Relaxed surfaces of Zn2TeAsSnSb (P3m1)

Miller indices refer to the conventional cell with roughly a = 4.3 Å, c = 10.5 Å. A slab's termination, or an adsorbate's site, needn't be the most stable one. Unless it was free, the lattice is the bulk crystal's, which may come from another functional.

A (0001) slab (1 As, 1 Sb, 1 Sn, 1 Te and 2 Zn atoms), relaxed in r2SCAN+rVV10 with the first 2 atoms held:
6
Lattice="4.3217 0 0 -2.1609 3.7427 0 0 0 22.0187" pbc="T T F"
As 0 2.495 10.46
Sn 2.161 1.248 11.523
Te 0 0 7.23
Zn 0 2.495 7.907
Zn 0 0 14.449
Sb 2.161 1.248 14.36

A (01-12) slab (5 As, 5 Sb, 5 Sn, 5 Te and 10 Zn atoms), relaxed in r2SCAN+rVV10 with the first 13 atoms held:
30
Lattice="4.3217 0 0 0 12.8557 0 0 0 29.1043" pbc="T T F"
As 0 7.803 11.396
Sn 2.161 9.394 11.792
Te 2.161 4.378 12.315
Zn 0 5.794 12.836
Sb 0 0.964 13.226
Zn 2.161 2.172 13.895
As 2.161 9.983 14.439
Sn 0 11.573 14.835
Te 0 6.557 15.358
Zn 2.161 7.973 15.879
Sb 2.161 3.143 16.268
Zn 0 4.351 16.938
As 0 12.162 17.482
Sb 0 9.308 7.025
Zn 2.161 10.185 8.106
As 2.161 5.673 8.204
Sn 0 7.102 8.759
Te 0 2.326 9.134
Zn 2.161 3.743 9.716
Sb 2.161 11.707 10.2
Zn 0 0.278 10.684
Sn 2.161 0.888 17.863
Te 2.161 8.755 18.386
Zn 0 10.165 19.001
Sb 0 5.008 19.471
Zn 2.161 6.371 19.451
As 2.161 1.422 20.418
Zn 2.161 12.02 21.238
Sn 0 2.824 21.357
Te 0 10.627 21.573

A (01-13) slab (5 As, 5 Sb, 5 Sn, 5 Te and 10 Zn atoms), relaxed in r2SCAN+rVV10 with the first 10 atoms held:
30
Lattice="4.3217 0 0 -2.1609 15.3398 0 0 0 26.503" pbc="T T F"
As 0 7.757 11.641
Sn 2.161 9.395 11.713
Sb 0 14.017 12.24
Zn 2.161 15.334 12.657
Te 2.161 4.582 13.221
Zn 0 6.073 13.45
As 2.161 10.497 14.191
Sn 0 12.134 14.263
Sb 0 1.417 14.79
Zn 2.161 2.733 15.207
Sb 0 8.307 7.006
Zn 2.161 9.39 7.897
Te 0 14.473 7.954
Zn 0 0.218 8.866
As 2.161 5.023 8.889
Sn 0 6.547 9.181
Sb 2.161 11.286 9.664
Zn 0 12.727 9.943
Te 0 1.946 10.77
Zn 2.161 3.525 10.779
Te 0 7.312 15.802
Zn 2.161 8.831 16.079
As 0 13.27 16.659
Sn 2.161 14.902 16.86
Zn 0 5.157 17.288
Sb 2.161 3.827 17.59
Zn 0 11.233 17.953
Te 2.161 9.927 18.473
As 0 0.17 19.379
Sn 2.161 1.824 19.629

A (10-10) slab (8 As, 8 Sb, 8 Sn, 8 Te and 16 Zn atoms), relaxed in r2SCAN+rVV10 with the first 16 atoms held:
48
Lattice="8.6434 0 0 0 10.4517 0 0 0 28.0032" pbc="T T F"
Zn 0 3.552 12.13
Zn 4.322 3.552 12.13
As 0 6.024 12.13
As 4.322 6.024 12.13
Sn 2.161 7.087 13.378
Sn 6.483 7.087 13.378
Sb 2.161 9.851 13.378
Sb 6.483 9.851 13.378
Te 0 2.704 14.625
Te 4.322 2.704 14.625
Zn 0 10.443 14.625
Zn 4.322 10.443 14.625
Zn 2.161 3.552 15.873
Zn 6.483 3.552 15.873
As 2.161 6.024 15.873
As 6.483 6.024 15.873
Te 0 3.043 6.879
Te 4.322 3.049 6.878
Zn 0 0.792 7.854
Zn 4.322 0.799 7.853
As 2.16 6.207 8.209
As 6.483 6.207 8.209
Zn 2.16 3.775 8.324
Zn 6.483 3.775 8.324
Sn 0 6.891 9.557
Sn 4.322 6.89 9.557
Sb 0 9.683 9.791
Sb 4.322 9.683 9.783
Te 2.161 2.764 10.836
Te 6.482 2.764 10.836
Zn 2.164 0.116 10.894
Zn 6.479 0.116 10.894
Sn 0 7.099 17.102
Sn 4.322 7.09 17.095
Sb 4.322 9.849 17.112
Sb 0 9.851 17.204
Te 2.103 2.582 18.366
Te 6.541 2.582 18.366
Zn 2.173 10.266 18.523
Zn 6.47 10.266 18.523
Zn 4.322 3.749 18.915
Zn 0 3.967 19.034
As 4.322 6.028 19.485
As 0 6.273 19.593
Sb 2.917 9.522 20.919
Sb 5.726 9.522 20.919
Sn 2.267 6.709 21.127
Sn 6.376 6.709 21.127

A (11-20) slab (5 As, 5 Sb, 5 Sn, 5 Te and 10 Zn atoms), relaxed in r2SCAN+rVV10:
30
Lattice="7.4854 0 0 0 10.4517 0 0 0 22.9234" pbc="T T F"
Sb 4.876 9.794 6.65
Te 0.03 2.773 6.984
As 2.45 6.138 7.137
Zn 7.146 0.203 7.536
Sn 4.751 7.27 7.634
Zn 2.268 3.813 7.769
Zn 3.901 10.24 9.148
Zn 6.378 3.461 9.22
Te 3.903 2.528 9.3
As 6.306 5.962 9.346
Sn 1.301 7.049 9.33
Sb 1.337 9.819 9.274
Te 0.1 2.707 11.462
Zn 2.646 3.419 11.462
As 2.555 5.94 11.462
Sn 5.042 7.021 11.462
Sb 5.053 9.782 11.462
Zn 0.104 10.439 11.462
Te 3.903 2.528 13.624
As 6.306 5.962 13.578
Sn 1.301 7.049 13.593
Sb 1.337 9.819 13.65
Zn 6.378 3.461 13.704
Zn 3.901 10.24 13.775
Zn 2.268 3.813 15.154
Sn 4.751 7.27 15.289
Zn 7.146 0.203 15.387
As 2.45 6.138 15.786
Te 0.03 2.773 15.939
Sb 4.876 9.794 16.274
